Relaxed point defects in C2N9B9 (Pm)

Each is one defect in a periodic cell, named by the atoms that it adds and removes. Nearby atoms may have rearranged, and its site needn't be the most stable one. Unless it was free, the lattice is the bulk crystal's, which may come from another functional.

One interstitial C atom (B81C19N81, charge +1, atomic moments summing to 0.6 μB), loosely relaxed in r2SCAN+rVV10:
181
Lattice="-4.3483 0 9.8028 11.5288 0 3.2431 0 12.4888 0" pbc="T T T"
N 7.894 1.295 2.91
B 6.446 1.277 3
N 5.743 0.017 3.083
N 5.749 2.521 3.07
B 8.645 2.515 3.079
B 6.49 3.764 3.12
N 7.945 3.764 3.114
B 6.453 11.253 3.148
B 4.299 0.01 3.19
B 8.535 0.061 3.248
C -0.695 1.217 3.208
N 3.58 1.252 3.204
B 0.032 2.523 3.242
B 4.307 2.508 3.169
N 10.12 2.486 3.213
N -0.705 3.754 3.198
N 3.616 3.763 3.22
B 10.83 3.779 3.204
B 4.341 5.009 3.228
N 5.784 5.013 3.191
B 8.655 5.022 3.208
N 10.095 5.018 3.222
B 6.499 6.266 3.246
N 5.749 10.007 3.218
N 7.896 11.264 3.192
C -0.037 0.013 3.32
B 2.135 1.255 3.29
C 10.836 1.301 3.321
N 1.462 2.516 3.289
B 2.181 3.762 3.266
B 0.011 4.995 3.272
N 1.454 5 3.276
N -0.717 6.231 3.323
B 2.178 6.244 3.302
N 3.62 6.253 3.272
N 7.941 6.272 3.261
B 10.811 6.28 3.288
N 1.452 7.483 3.349
B 4.338 7.503 3.283
N 5.781 7.514 3.272
B 8.653 7.527 3.322
N 10.092 7.542 3.345
N 3.61 8.744 3.304
B 6.489 8.769 3.273
N 7.941 8.786 3.325
B 4.305 10.003 3.266
B 8.637 10.047 3.346
N 3.574 11.253 3.271
N 1.38 -0.001 3.356
B 0.012 7.466 3.378
N -0.709 8.707 3.439
B 2.175 8.728 3.36
B 10.822 8.785 3.404
N 1.454 9.967 3.411
C -0.74 11.232 3.409
B 2.128 11.235 3.359
B 0.024 9.942 3.463
N 10.106 10.082 3.479
C 10.813 11.278 3.52
C 10.091 0.078 3.67
C 9.214 0.421 4.855
C 9.425 1.248 6.061
C 8.686 12.347 6.111
N 6.476 1.214 6.324
N 8.668 2.461 6.306
B 7.149 12.442 6.333
B 5.025 1.227 6.422
N 4.311 2.475 6.443
B 7.223 2.458 6.351
N 6.499 3.71 6.429
B 9.385 3.718 6.423
C -2.197 1.218 6.466
B 0.674 1.242 6.502
N 2.124 1.229 6.489
B -1.44 2.52 6.467
N -0.006 2.505 6.49
B 2.862 2.477 6.475
B 0.721 3.745 6.501
N 2.161 3.736 6.488
B 5.049 3.719 6.454
N -2.169 3.756 6.475
B -1.448 4.999 6.522
N -0.005 4.991 6.524
B 2.889 4.98 6.509
N 4.333 4.974 6.49
B 7.212 4.966 6.487
N 8.653 4.965 6.496
N 2.165 6.229 6.546
B 5.05 6.225 6.528
N 6.493 6.221 6.531
B 5.01 11.217 6.528
N 6.459 11.21 6.508
C -1.501 12.484 6.523
N -0.082 12.48 6.545
B 2.852 12.474 6.512
N 4.3 12.469 6.481
N -2.178 6.239 6.566
B 0.722 6.233 6.559
B 9.37 6.22 6.568
B -1.451 7.477 6.6
N -0.008 7.477 6.598
B 2.886 7.477 6.568
N 4.33 7.477 6.558
B 7.209 7.472 6.587
N 8.65 7.475 6.619
N -2.172 8.723 6.616
B 0.717 8.721 6.608
N 2.155 8.723 6.59
B 5.043 8.729 6.576
N 6.497 8.732 6.593
B -1.443 9.959 6.611
N -0.009 9.966 6.617
B 2.854 9.979 6.576
N 4.301 9.971 6.568
B 7.21 9.983 6.585
B 0.672 11.228 6.575
N 2.123 11.233 6.558
C 9.42 11.165 6.553
C -2.199 11.262 6.572
B 9.389 8.711 6.674
N 8.68 9.988 6.652
B 1.385 0.017 9.743
N 2.829 0.012 9.718
B 5.704 0.006 9.731
C 7.211 -0.001 9.727
C 7.924 1.215 9.704
N 0.653 1.26 9.722
B 3.553 1.26 9.697
N 4.995 1.254 9.691
N 7.214 2.447 9.697
N -1.467 2.543 9.724
B 1.396 2.512 9.705
N 2.84 2.509 9.683
B 5.752 2.475 9.694
B -2.894 2.567 9.718
B 3.586 3.749 9.71
N 5.038 3.737 9.713
B 7.925 3.726 9.718
N -3.62 3.796 9.742
B -0.735 3.785 9.741
N 0.699 3.771 9.723
N 2.872 5.005 9.743
N -1.565 0.026 9.82
C -3.66 1.265 9.772
B -0.791 1.283 9.751
B -2.898 5.04 9.791
N -1.461 5.027 9.777
B 1.43 5.015 9.753
B 5.751 4.995 9.751
N 7.193 4.981 9.752
B 7.909 6.243 9.8
N -3.628 6.275 9.848
B -0.733 6.269 9.81
N 0.707 6.264 9.795
B 3.591 6.256 9.785
N 5.033 6.251 9.789
B 1.427 7.512 9.816
N 2.871 7.51 9.815
B 5.751 7.505 9.821
N 7.192 7.509 9.831
N 0.694 8.757 9.83
B 3.584 8.764 9.821
N 5.036 8.764 9.833
B 7.922 8.762 9.842
B 1.393 10.013 9.809
N 2.837 10.006 9.803
B 5.749 10.024 9.811
N 7.211 10.043 9.815
N 4.994 11.248 9.778
B -0.793 11.254 9.827
N 0.65 11.266 9.789
B 3.552 11.251 9.769
C 7.924 11.273 9.786
C -2.961 0.034 9.864
B -2.902 7.51 9.88
N -1.464 7.513 9.851
N -3.628 8.757 9.927
B -0.742 8.755 9.851
B -2.906 9.988 9.901
N -1.476 10 9.859
C -3.676 11.296 9.937

One interstitial C atom (B81C19N81, charge -1, atomic moments summing to 0.6 μB), loosely relaxed in r2SCAN+rVV10:
181
Lattice="-4.3483 0 9.8028 11.5288 0 3.2431 0 12.4888 0" pbc="T T T"
B 1.43 2.529 0.457
C 1.349 2.152 2.081
B 2.089 1.234 3.089
C 10.108 12.485 3.137
B 8.605 -0.001 3.184
N 3.585 1.235 3.207
B 6.462 1.247 3.229
N 7.901 1.249 3.197
C 10.825 1.211 3.183
B 0.023 2.513 3.195
N 5.75 2.496 3.243
B 8.66 2.472 3.204
N 10.112 2.451 3.212
B 6.492 3.736 3.23
N 7.94 3.735 3.204
B 10.831 3.735 3.218
N -0.725 3.76 3.175
B -0.009 4.996 3.237
N 5.777 4.993 3.232
B 8.652 4.992 3.184
N 10.087 4.99 3.158
N -0.732 6.236 3.222
B 6.493 6.245 3.221
N 7.932 6.248 3.192
B 10.807 6.248 3.17
N 5.772 7.495 3.238
B 8.65 7.503 3.194
N 10.088 7.512 3.175
B 6.486 8.751 3.235
N 7.935 8.756 3.207
B 10.818 8.766 3.183
B 8.651 10.018 3.197
N 10.107 10.038 3.171
B 6.457 11.238 3.242
N 7.896 11.238 3.204
C 10.819 11.275 3.164
N 5.742 12.486 3.25
B 4.291 0.001 3.257
C -0.74 1.198 3.28
B 4.302 2.477 3.261
N 3.611 3.754 3.33
N 1.438 5.012 3.309
B 4.336 4.994 3.275
B 2.166 6.248 3.273
N 3.61 6.243 3.275
B -0.007 7.475 3.252
N 1.436 7.483 3.256
B 4.33 7.492 3.264
N -0.73 8.712 3.275
B 2.16 8.726 3.294
N 3.599 8.731 3.282
B 0.001 9.945 3.331
N 1.433 9.956 3.349
B 4.297 9.995 3.283
N 5.744 9.988 3.253
C -0.758 11.242 3.345
N 3.566 11.235 3.303
C -0.047 12.452 3.346
B 2.183 3.796 3.429
B 2.11 11.226 3.361
N 1.352 12.439 3.404
N 1.455 2.555 3.639
N 8.67 2.432 6.445
B 9.378 3.715 6.435
N 8.641 4.971 6.449
B 5.011 1.237 6.514
N 6.45 1.238 6.486
C 9.384 1.196 6.477
B 2.853 2.482 6.548
N 4.298 2.486 6.52
B 7.211 2.457 6.471
N 2.153 3.742 6.549
B 5.041 3.725 6.506
N 6.491 3.719 6.476
N -2.171 3.756 6.536
B -1.452 4.997 6.533
N -0.009 4.994 6.536
B 2.882 4.984 6.538
N 4.325 4.982 6.517
B 7.202 4.975 6.473
N -2.176 6.24 6.514
B 0.716 6.236 6.536
N 2.161 6.235 6.534
B 5.044 6.233 6.51
N 6.485 6.232 6.487
B 9.356 6.233 6.462
B -1.452 7.48 6.526
N -0.009 7.481 6.53
B 2.879 7.485 6.536
N 4.322 7.484 6.521
B 7.198 7.49 6.49
N 8.637 7.496 6.476
N -2.172 8.723 6.526
N 2.151 8.729 6.546
B 5.035 8.741 6.521
N 6.484 8.745 6.503
B 9.366 8.75 6.503
N 4.295 9.982 6.534
B 7.2 10.005 6.507
N 8.658 10.029 6.509
B 5.009 11.231 6.526
N 6.448 11.227 6.506
C -2.199 11.262 6.549
C 9.368 11.259 6.526
N 4.287 12.478 6.533
B 7.157 12.477 6.496
C 8.661 12.474 6.481
C -2.199 1.218 6.556
B 0.669 1.244 6.575
N 2.118 1.236 6.572
B -1.444 2.52 6.568
N -0.01 2.507 6.578
B 0.713 3.746 6.559
B 0.712 8.728 6.55
B -1.445 9.96 6.551
N -0.011 9.97 6.565
B 2.851 9.988 6.552
B 0.669 11.234 6.572
N 2.118 11.236 6.568
C -1.504 12.485 6.563
N -0.085 12.483 6.582
B 2.843 12.482 6.555
N -3.63 6.252 9.73
C -3.655 11.268 9.743
C -2.963 0.007 9.784
N -1.536 0.004 9.845
B 1.392 0.004 9.794
N 2.838 0.001 9.779
C -3.659 1.219 9.81
N 0.67 1.246 9.778
B 3.56 1.25 9.77
N 5 1.248 9.759
C 7.925 1.209 9.774
B -0.787 1.267 9.841
N 7.216 2.442 9.765
B 1.401 2.495 9.773
N 2.849 2.498 9.762
B 5.756 2.468 9.765
B -0.744 3.746 9.832
B 3.591 3.737 9.761
N 5.042 3.731 9.754
B 7.925 3.72 9.779
N -3.635 3.783 9.849
N 0.704 3.754 9.77
B -2.914 4.997 9.801
N -1.461 5.005 9.834
B 1.429 4.994 9.773
N 2.876 4.993 9.759
B 5.755 4.985 9.759
N 7.195 4.977 9.756
B -0.74 6.241 9.803
N 0.709 6.247 9.787
B 3.594 6.243 9.765
N 5.037 6.243 9.753
B 7.91 6.24 9.76
B -2.905 7.487 9.757
N -1.46 7.492 9.783
B 1.429 7.494 9.791
N 2.875 7.495 9.773
B 5.753 7.498 9.758
N 7.194 7.505 9.751
N -3.624 8.731 9.751
B -0.74 8.738 9.803
N 0.701 8.739 9.804
B 3.588 8.752 9.777
N 5.039 8.754 9.76
B 7.922 8.762 9.764
B -2.899 9.971 9.773
N -1.464 9.979 9.809
B 1.398 9.999 9.807
N 2.845 9.991 9.787
B 5.752 10.017 9.765
N 7.213 10.04 9.758
B -0.789 11.249 9.826
N 0.666 11.248 9.816
B 3.558 11.24 9.781
N 4.997 11.238 9.763
C 7.924 11.273 9.767
B 5.706 12.487 9.77
C 7.212 12.485 9.752
N -1.449 2.519 9.897

One interstitial C atom (B81C19N81, charge -3, atomic moments summing to 0.7 μB), loosely relaxed in r2SCAN+rVV10:
181
Lattice="-4.3483 0 9.8028 11.5288 0 3.2431 0 12.4888 0" pbc="T T T"
C 0.542 3.513 1.096
B 0.112 2.694 2.615
C -0.705 1.308 2.798
C -0.038 0.076 3
C 10.798 1.159 3.045
N 10.093 2.376 3.03
C 10.096 12.427 3.049
N 1.386 0.034 3.085
N 7.893 1.211 3.126
B 8.669 2.432 3.108
C 10.811 11.219 3.117
C -0.731 11.332 3.139
B 8.599 12.45 3.112
B 6.465 1.233 3.213
B 2.128 1.293 3.224
N 7.932 3.697 3.17
B 10.934 3.669 3.205
N -0.715 3.819 3.237
B 8.666 4.948 3.184
N 10.075 4.942 3.165
N 7.925 6.215 3.222
B 8.642 7.463 3.222
N 10.072 7.466 3.235
B 6.481 8.733 3.245
N 7.924 8.725 3.21
B 10.806 8.707 3.229
B 0.011 10.019 3.238
N 1.445 10.006 3.244
N 5.74 9.978 3.24
B 8.645 9.978 3.175
N 10.097 9.988 3.157
B 6.457 11.221 3.209
N 7.889 11.201 3.154
B 2.12 11.273 3.182
N 3.572 11.253 3.234
N 5.741 12.473 3.229
B 4.299 0.007 3.256
N 3.584 1.248 3.31
N 1.471 2.535 3.284
B 4.312 2.497 3.338
N 5.753 2.482 3.275
B 6.5 3.72 3.253
N 5.775 4.979 3.306
B 6.494 6.225 3.272
B 10.789 6.182 3.267
B 4.327 7.492 3.327
N 5.769 7.483 3.285
N 3.6 8.744 3.303
N -0.714 8.778 3.311
B 2.16 8.756 3.313
B 4.297 9.998 3.259
B 2.171 3.762 3.399
N 3.618 3.756 3.424
B -0.002 5.034 3.39
B 4.335 4.995 3.378
N -0.724 6.292 3.431
B 2.163 6.255 3.42
N 3.612 6.251 3.392
B 0.001 7.525 3.384
N 1.444 7.516 3.39
N 1.449 5.025 3.466
C 9.422 1.278 6.234
N 8.684 2.501 6.315
B 7.19 0.051 6.446
C 8.698 0.058 6.357
B 7.237 2.514 6.436
C 9.396 11.33 6.384
C -1.51 0.014 6.517
N -0.079 0.015 6.511
B 2.858 0.028 6.512
N 4.305 0.032 6.505
B 0.673 1.272 6.517
N 2.131 1.266 6.522
B 5.032 1.285 6.506
N 6.47 1.291 6.452
B 2.865 2.518 6.547
N 4.313 2.527 6.537
N 6.505 3.77 6.515
B 9.407 3.777 6.456
B 5.052 8.785 6.536
N 6.501 8.798 6.519
B 9.382 8.812 6.526
B -1.446 9.971 6.522
N -0.004 9.99 6.539
B 2.863 10.022 6.529
N 4.311 10.026 6.516
B 7.223 10.062 6.483
N 8.677 10.09 6.453
C -2.197 11.267 6.484
B 0.672 11.259 6.514
N 2.128 11.269 6.509
B 5.031 11.276 6.502
N 6.472 11.285 6.472
C -2.199 1.229 6.596
N 0 2.527 6.557
B 0.719 3.769 6.584
N 2.165 3.773 6.58
B 5.059 3.769 6.554
N 0.003 5.015 6.626
B 2.892 5.016 6.594
N 4.337 5.023 6.583
B 7.221 5.026 6.557
N 8.652 5.029 6.559
B 0.721 6.255 6.619
N 2.171 6.268 6.605
B 5.058 6.275 6.578
N 6.497 6.284 6.567
B 9.37 6.286 6.603
B -1.455 7.482 6.632
N -0.003 7.503 6.615
B 2.891 7.517 6.582
N 4.336 7.528 6.565
B 7.215 7.54 6.552
N 8.651 7.556 6.563
N -2.171 8.73 6.557
B 0.717 8.749 6.575
N 2.162 8.761 6.561
B -1.446 2.549 6.651
B -1.452 4.994 6.715
N -2.174 6.25 6.709
N -2.148 3.766 6.787
N -3.623 3.707 8.851
C -3.668 1.171 9.641
N 4.997 1.224 9.737
B -2.97 2.555 9.738
N 5.026 8.733 9.743
B 5.748 9.996 9.725
N 7.21 10.031 9.715
C -3.666 11.206 9.719
B 3.55 11.204 9.732
N 4.989 11.212 9.701
C 7.923 11.272 9.716
C -2.981 12.447 9.697
N -1.548 12.433 9.75
N 2.829 12.451 9.735
B 5.704 12.468 9.735
C 7.209 12.477 9.727
B -0.808 1.213 9.766
N 0.66 1.197 9.775
B 3.561 1.217 9.752
C 7.911 1.221 9.84
B 1.398 2.449 9.799
N -1.47 2.458 9.78
N 2.847 2.461 9.783
N 0.701 3.699 9.844
B 3.598 3.705 9.828
N 2.868 4.957 9.823
B 3.589 6.208 9.809
N 5.029 6.225 9.799
B 1.403 7.435 9.842
N 2.856 7.456 9.797
B 5.748 7.478 9.792
N 7.189 7.501 9.81
N -3.64 8.655 9.836
N 0.68 8.684 9.837
B 3.574 8.713 9.767
B 7.919 8.753 9.779
B -2.919 9.899 9.8
N -1.479 9.915 9.827
B 1.38 9.944 9.79
N 2.83 9.953 9.752
B -0.806 11.189 9.783
N 0.653 11.196 9.775
B 1.38 12.447 9.763
B 5.773 2.448 9.865
B -0.755 3.692 9.869
N 5.041 3.71 9.869
B 1.419 4.944 9.854
B 5.771 4.97 9.909
N -3.665 6.149 9.946
B -0.788 6.142 9.937
N 0.683 6.185 9.881
B 7.9 6.224 9.938
B -2.94 7.372 9.915
N -1.485 7.416 9.931
B -0.769 8.661 9.87
N 7.211 2.42 9.962
B -3.041 4.736 9.979
N -1.496 4.906 9.971
N 7.187 4.99 10.021
B 7.932 3.722 10.496

One interstitial N atom (B81C18N82, charge +1), loosely relaxed in r2SCAN+rVV10:
181
Lattice="-4.3483 0 9.8028 11.5288 0 3.2431 0 12.4888 0" pbc="T T T"
N 5.721 0.005 2.934
B 6.437 1.272 2.919
N 7.872 1.279 2.933
B 6.434 11.226 2.944
N 5.731 2.515 3.019
N 7.87 11.217 2.972
B 4.288 0.005 3.077
N 3.562 1.25 3.143
B 4.295 2.507 3.117
B 6.486 3.745 3.128
B 4.294 9.993 3.149
N 5.729 9.984 3.055
B 8.633 2.466 3.209
N 7.937 3.736 3.202
N 3.605 3.763 3.195
B 4.338 5.005 3.201
N 5.778 4.999 3.182
N 3.615 6.25 3.239
B 6.495 6.25 3.224
B 4.336 7.496 3.222
N 5.776 7.5 3.203
N 3.603 8.738 3.231
B 6.485 8.754 3.161
N 7.935 8.763 3.236
B 8.633 10.033 3.247
N 3.56 11.249 3.162
N 1.356 0.007 3.337
B 2.127 1.27 3.276
N 1.454 2.527 3.339
B 2.176 3.77 3.28
B 0.014 5.018 3.348
N 1.451 5.009 3.307
B 8.647 4.993 3.281
N 10.086 4.983 3.33
N -0.717 6.25 3.348
B 2.177 6.25 3.29
N 7.934 6.25 3.273
B 10.802 6.25 3.33
N 1.45 7.49 3.328
B 8.647 7.507 3.298
N 10.086 7.516 3.347
B 2.174 8.73 3.311
B 2.126 11.231 3.292
C -0.03 0.008 3.414
B 8.333 0.01 3.448
B 0.03 2.551 3.418
B 10.81 3.728 3.363
N -0.706 3.775 3.382
B 0.014 7.482 3.361
N -0.706 8.726 3.398
B 10.809 8.772 3.393
B 0.028 9.951 3.436
N 1.453 9.974 3.368
C -0.724 1.25 3.458
N 10.095 2.44 3.458
N 10.095 10.062 3.491
C -0.724 11.253 3.461
C 10.839 1.244 3.555
C 10.836 11.262 3.577
C 10.2 0.014 3.945
N 9.012 0.04 4.695
C 8.747 0.003 6.169
N 4.311 0.007 6.446
B 7.176 0.006 6.369
N 6.484 1.249 6.422
B 5.031 1.254 6.447
N 6.483 11.253 6.432
C -1.493 0.006 6.545
N -0.074 0.007 6.538
B 2.862 0.007 6.478
C -2.191 1.229 6.536
N 2.134 1.249 6.478
B 0.683 1.259 6.524
B -1.434 2.533 6.548
N 0.001 2.52 6.538
B 2.869 2.5 6.483
N 4.318 2.5 6.464
B 7.223 2.48 6.495
B 5.055 3.743 6.485
N 6.512 3.733 6.503
N -2.165 3.767 6.548
B 0.728 3.763 6.533
N 2.168 3.756 6.498
N 0.001 5.007 6.545
B 2.896 5.002 6.508
N 4.342 4.997 6.494
B 7.22 4.996 6.544
N 6.502 6.25 6.532
B 0.728 6.251 6.549
N 2.174 6.251 6.526
B 5.058 6.251 6.514
B 2.895 7.5 6.525
N 4.341 7.504 6.511
N 2.167 8.746 6.529
B 5.054 8.759 6.507
N 6.51 8.767 6.52
B 2.869 10.002 6.509
N 4.318 10.002 6.489
B 7.219 10.021 6.504
B 0.683 11.243 6.54
B 5.03 11.248 6.46
N 2.134 11.253 6.496
C 9.426 1.271 6.592
N 8.697 2.451 6.577
B 9.396 3.749 6.608
B -1.443 5.012 6.561
N 8.66 4.99 6.583
N -2.171 6.25 6.57
B 9.374 6.253 6.594
B -1.444 7.49 6.577
N 0.001 7.496 6.564
B 7.218 7.504 6.552
N 8.658 7.515 6.589
N -2.165 8.734 6.576
B 0.727 8.739 6.56
B 9.396 8.754 6.617
B -1.434 9.968 6.574
N 0.001 9.982 6.566
N 8.693 10.05 6.578
C 9.427 11.228 6.593
C -2.191 11.272 6.552
B 1.39 0.007 9.684
N 2.834 0.006 9.67
B 5.705 0.006 9.723
C 7.216 0.006 9.736
B -0.788 1.26 9.73
N 0.659 1.251 9.683
B 3.557 1.255 9.694
N 5 1.255 9.699
N -1.471 2.521 9.737
B 1.397 2.502 9.691
N 2.843 2.504 9.683
B 5.754 2.476 9.737
B 3.586 3.743 9.729
B -0.743 3.765 9.742
N 0.695 3.759 9.712
B 1.427 5.003 9.739
N 2.872 4.999 9.744
N 0.695 8.742 9.741
B 1.397 9.999 9.716
N 2.842 9.998 9.71
B -0.786 11.241 9.748
B 3.557 11.246 9.708
N 5.001 11.246 9.716
N 0.661 11.251 9.698
N -1.545 0.005 9.783
C 7.929 1.221 9.758
B -2.902 2.535 9.791
N 7.219 2.451 9.754
N 5.04 3.737 9.751
B 7.927 3.733 9.787
B -2.911 5.011 9.837
N -1.47 5.007 9.78
B 5.753 4.994 9.786
N 7.196 4.986 9.797
B -0.742 6.251 9.78
N 0.702 6.25 9.755
B 3.593 6.25 9.771
N 5.037 6.251 9.791
B 7.914 6.25 9.813
N -1.469 7.496 9.801
B 1.427 7.498 9.756
N 2.872 7.502 9.762
B 5.753 7.508 9.8
N 7.196 7.514 9.811
B -0.743 8.738 9.772
B 3.585 8.758 9.754
N 5.039 8.764 9.777
B 7.927 8.768 9.809
B -2.904 9.967 9.827
N -1.472 9.981 9.771
B 5.754 10.024 9.76
N 7.219 10.05 9.775
C 7.93 11.28 9.771
C -2.953 0.007 9.869
C -3.658 1.23 9.864
N -3.633 3.764 9.858
N -3.635 6.251 9.872
B -2.911 7.491 9.856
N -3.634 8.737 9.894
C -3.66 11.273 9.889

One interstitial N atom (B81C18N82, charge -1), loosely relaxed in r2SCAN+rVV10:
181
Lattice="-4.3483 0 9.8028 11.5288 0 3.2431 0 12.4888 0" pbc="T T T"
C 0.677 1.073 0.523
N 1.238 1.869 1.562
B 1.988 1.362 2.909
N 3.538 1.28 2.976
B 4.259 0.045 3.08
N 5.724 0.014 3.133
N 10.108 10.026 3.132
N 7.895 11.241 3.141
N 3.558 11.264 3.137
N 1.343 0 3.249
N 7.903 1.248 3.223
B 6.454 1.256 3.181
B 4.28 2.496 3.157
N 5.742 2.502 3.192
B 6.487 3.736 3.247
N 5.774 4.996 3.242
B 6.493 6.244 3.241
N 7.939 6.238 3.245
B 10.812 6.228 3.209
B 4.328 7.503 3.248
N 5.774 7.5 3.224
B 8.652 7.495 3.214
N 10.094 7.495 3.188
N -0.723 8.729 3.23
B 2.161 8.747 3.242
N 3.6 8.75 3.223
B 10.822 8.749 3.15
B 6.482 8.758 3.198
N 7.935 8.752 3.185
B 0.004 9.969 3.243
N 1.435 9.985 3.243
B 4.29 10.019 3.181
N 5.741 10.001 3.17
B 8.646 10.014 3.157
C 10.827 11.25 3.152
B 2.101 11.268 3.21
B 6.448 11.254 3.157
B 8.608 12.487 3.168
C 10.121 12.472 3.164
B 8.664 2.462 3.32
N 7.945 3.724 3.291
B 10.848 3.709 3.349
N 3.595 3.762 3.306
B 4.324 4.995 3.281
B 8.658 4.979 3.283
N 10.1 4.964 3.28
N -0.724 6.249 3.322
B 2.165 6.251 3.342
N 3.61 6.255 3.299
B 0 7.489 3.273
N 1.442 7.498 3.271
C -0.756 11.264 3.275
C -0.052 12.483 3.32
C -0.741 1.225 3.415
C 10.815 1.176 3.429
N 10.133 2.421 3.435
B 0.004 5.008 3.43
B 0.045 2.536 3.527
N -0.717 3.767 3.472
B 2.158 3.751 3.531
N 1.444 5.018 3.47
N 1.468 2.537 3.746
B 2.853 0.002 6.519
N 4.297 0 6.487
B 7.166 0.003 6.486
C 8.667 0.003 6.501
B 5.018 1.25 6.498
N 6.456 1.251 6.498
N 4.304 2.497 6.524
B 7.215 2.471 6.538
B 5.046 3.735 6.531
N 6.496 3.733 6.532
N 4.334 4.993 6.544
B 7.212 4.986 6.531
N -2.166 6.239 6.524
B 5.053 6.243 6.522
N 6.494 6.243 6.508
B 9.367 6.244 6.535
B -1.441 7.479 6.508
N 0.001 7.484 6.516
B 2.89 7.491 6.527
N 4.332 7.495 6.512
B 7.208 7.5 6.49
N 8.646 7.506 6.487
N -2.159 8.724 6.488
B 0.724 8.731 6.512
N 2.162 8.735 6.51
B 5.045 8.75 6.487
N 6.494 8.755 6.472
B 9.374 8.764 6.478
B -1.431 9.96 6.505
N 0.002 9.973 6.513
B 2.861 9.995 6.497
N 4.305 9.991 6.479
B 7.208 10.019 6.466
N 8.663 10.041 6.471
B 0.681 11.238 6.527
N 2.129 11.243 6.512
B 5.018 11.241 6.47
N 6.455 11.24 6.458
C -2.184 11.262 6.525
C 9.371 11.278 6.501
C -2.186 1.217 6.599
B 0.683 1.25 6.583
N 2.129 1.241 6.582
C 9.392 1.216 6.586
N 8.67 2.449 6.585
B -1.431 2.521 6.617
N 0.001 2.51 6.62
B 2.859 2.491 6.56
B 0.727 3.75 6.601
B 9.386 3.725 6.618
N -2.16 3.757 6.589
N 2.164 3.752 6.607
B -1.44 4.998 6.564
N 0.002 4.997 6.573
B 2.891 4.992 6.573
N 8.65 4.982 6.554
B 0.727 6.24 6.551
N 2.17 6.243 6.558
C -1.49 12.485 6.565
N -0.072 12.486 6.57
N 0.686 1.231 9.735
N -1.411 2.517 9.702
B 1.42 2.482 9.733
N 0.734 3.747 9.693
B -0.704 3.751 9.672
B -2.894 4.995 9.711
N -1.443 4.996 9.687
B 1.452 4.989 9.745
N -3.624 6.235 9.702
B -0.721 6.235 9.724
N 0.726 6.237 9.747
B -2.894 7.469 9.707
N -1.449 7.479 9.72
N 7.207 7.503 9.747
N -3.618 8.709 9.686
B -0.724 8.723 9.749
N 5.053 8.749 9.748
B 7.936 8.759 9.737
B -2.885 9.939 9.686
N -1.451 9.961 9.744
N 2.86 9.983 9.749
B 5.769 10.011 9.744
N 7.228 10.037 9.734
C -3.645 11.232 9.685
N 5.014 11.231 9.743
B -0.767 1.248 9.792
B 3.577 1.241 9.769
N 5.015 1.242 9.781
C 7.938 1.206 9.818
N 7.229 2.439 9.822
N 2.866 2.488 9.763
B 5.771 2.463 9.806
B 3.606 3.728 9.786
N 5.055 3.724 9.804
B 7.937 3.719 9.828
N -3.608 3.764 9.803
N 2.895 4.986 9.78
B 5.767 4.98 9.8
N 7.206 4.975 9.798
B 3.612 6.237 9.785
N 5.053 6.238 9.783
B 7.922 6.238 9.772
B 1.446 7.484 9.767
N 2.891 7.488 9.772
B 5.768 7.495 9.762
N 0.716 8.727 9.762
B 3.603 8.744 9.76
B 1.415 9.987 9.76
B -0.77 11.227 9.793
N 0.681 11.235 9.759
B 3.575 11.231 9.751
C 7.939 11.27 9.756
B 1.41 12.48 9.756
N 2.855 12.48 9.752
B 5.721 12.481 9.774
C 7.226 12.481 9.77
C -2.94 12.424 9.904
N -1.524 12.471 9.874
B -2.759 2.653 10.231
